Relaxed surfaces of CaPb5 (Cmmm)

Miller indices refer to the conventional cell with roughly a = 5.0 Å, b = 14.9 Å, c = 5.0 Å. A slab's termination, or an adsorbate's site, needn't be the most stable one. Unless it was free, the lattice is the bulk crystal's, which may come from another functional.

A (010) slab (2 Ca and 10 Pb atoms), relaxed in r2SCAN:
12
Lattice="4.8258 0 0 0 4.9512 0 0 0 27.7486" pbc="T T F"
Pb 0 2.476 7.529
Pb 2.413 0 7.583
Pb 2.413 2.476 9.833
Ca 0 0 10.144
Pb 0 2.476 12.611
Pb 2.413 0 12.756
Pb 2.413 2.476 14.993
Pb 0 0 15.137
Ca 0 2.476 17.605
Pb 2.413 0 17.916
Pb 0 0 20.22
Pb 2.413 2.476 20.166

A (131) slab (5 Ca and 25 Pb atoms), relaxed in r2SCAN:
30
Lattice="6.9139 0 0 -1.5955 9.2389 0 0 0 26.4825" pbc="T T F"
Pb -0.097 1.986 7.594
Ca 3.355 2.025 7.556
Pb 0.185 8.172 7.636
Pb 5.242 5.058 7.703
Pb 1.82 5.162 7.655
Pb 3.555 8.338 7.683
Pb 5.157 2.958 10.334
Pb 1.631 3.054 10.271
Pb 0.052 6.229 10.306
Pb 3.532 6.289 10.315
Pb 3.437 0.036 10.376
Ca 0.014 0.034 10.546
Pb 0.034 4.161 13.078
Pb 3.43 4.217 13.07
Ca 1.773 7.3 13.241
Pb 5.23 7.3 13.241
Pb 1.711 1.144 13.413
Pb 5.107 1.2 13.405
Ca 5.127 5.327 15.936
Pb -0.016 2.403 16.149
Pb 1.704 5.325 16.107
Pb 3.51 2.307 16.211
Pb 0.014 8.311 16.167
Pb 3.494 8.371 16.176
Pb 3.321 0.199 18.828
Pb 6.813 0.303 18.78
Pb -0.009 6.262 18.799
Pb 3.361 6.428 18.847
Ca 1.786 3.336 18.926
Pb 5.238 3.375 18.889

A (151) slab (5 Ca and 25 Pb atoms), relaxed in r2SCAN:
30
Lattice="6.9139 0 0 1.9502 11.5381 0 0 0 25.6963" pbc="T T F"
Pb 7.031 11.221 7.719
Pb 3.693 11.243 7.751
Pb 6.923 2.415 8.24
Ca 3.531 2.628 8.342
Pb 1.893 5.557 9.128
Pb 5.328 5.682 9.121
Pb 7.14 8.579 9.659
Pb 3.626 8.615 9.755
Pb 5.394 11.407 10.497
Ca 8.814 11.471 10.758
Pb 1.697 2.843 11.139
Pb 5.347 2.924 11.256
Pb 7.036 5.82 11.949
Pb 3.537 5.863 11.94
Pb 1.861 8.95 12.848
Ca 5.318 8.95 12.848
Pb 1.65 0.542 13.748
Pb 5.149 0.499 13.756
Pb 3.339 3.439 14.44
Pb 6.99 3.519 14.557
Ca 1.823 6.43 14.939
Pb 5.243 6.494 15.199
Pb 7.011 9.286 15.942
Pb 3.497 9.322 16.037
Pb 3.359 0.681 16.575
Pb 6.794 0.806 16.568
Ca 5.156 3.735 17.354
Pb 1.764 3.948 17.456
Pb 6.944 6.658 17.945
Pb 3.606 6.68 17.977

A (111) slab (5 Ca and 25 Pb atoms), relaxed in r2SCAN:
30
Lattice="6.9139 0 0 1.7728 7.8404 0 0 0 30.7585" pbc="T T F"
Pb 5.104 2.976 7.779
Pb 1.688 3.084 7.752
Pb 3.38 0.259 8.626
Ca 6.87 0.126 8.729
Pb 3.428 5.141 9.662
Pb 6.799 5.216 9.681
Pb 5.067 2.082 10.923
Pb 1.668 2.189 10.874
Pb 1.62 7.124 12.04
Ca 5.054 7.201 12.041
Pb 3.376 4.267 12.973
Pb 6.791 4.37 12.995
Pb 5.03 1.347 14.34
Pb 1.592 1.375 14.366
Ca 1.595 6.317 15.379
Pb 5.052 6.317 15.379
Pb 3.302 3.447 16.419
Pb 6.74 3.419 16.392
Pb 1.541 0.424 17.764
Pb 4.956 0.527 17.786
Ca 5.051 5.434 18.717
Pb 1.571 5.51 18.719
Pb 3.265 2.712 19.835
Pb 6.664 2.605 19.885
Pb 3.306 7.419 21.077
Pb 6.677 7.493 21.096
Ca 1.462 4.668 22.029
Pb 4.952 4.535 22.133
Pb 6.644 1.71 23.006
Pb 3.228 1.818 22.98
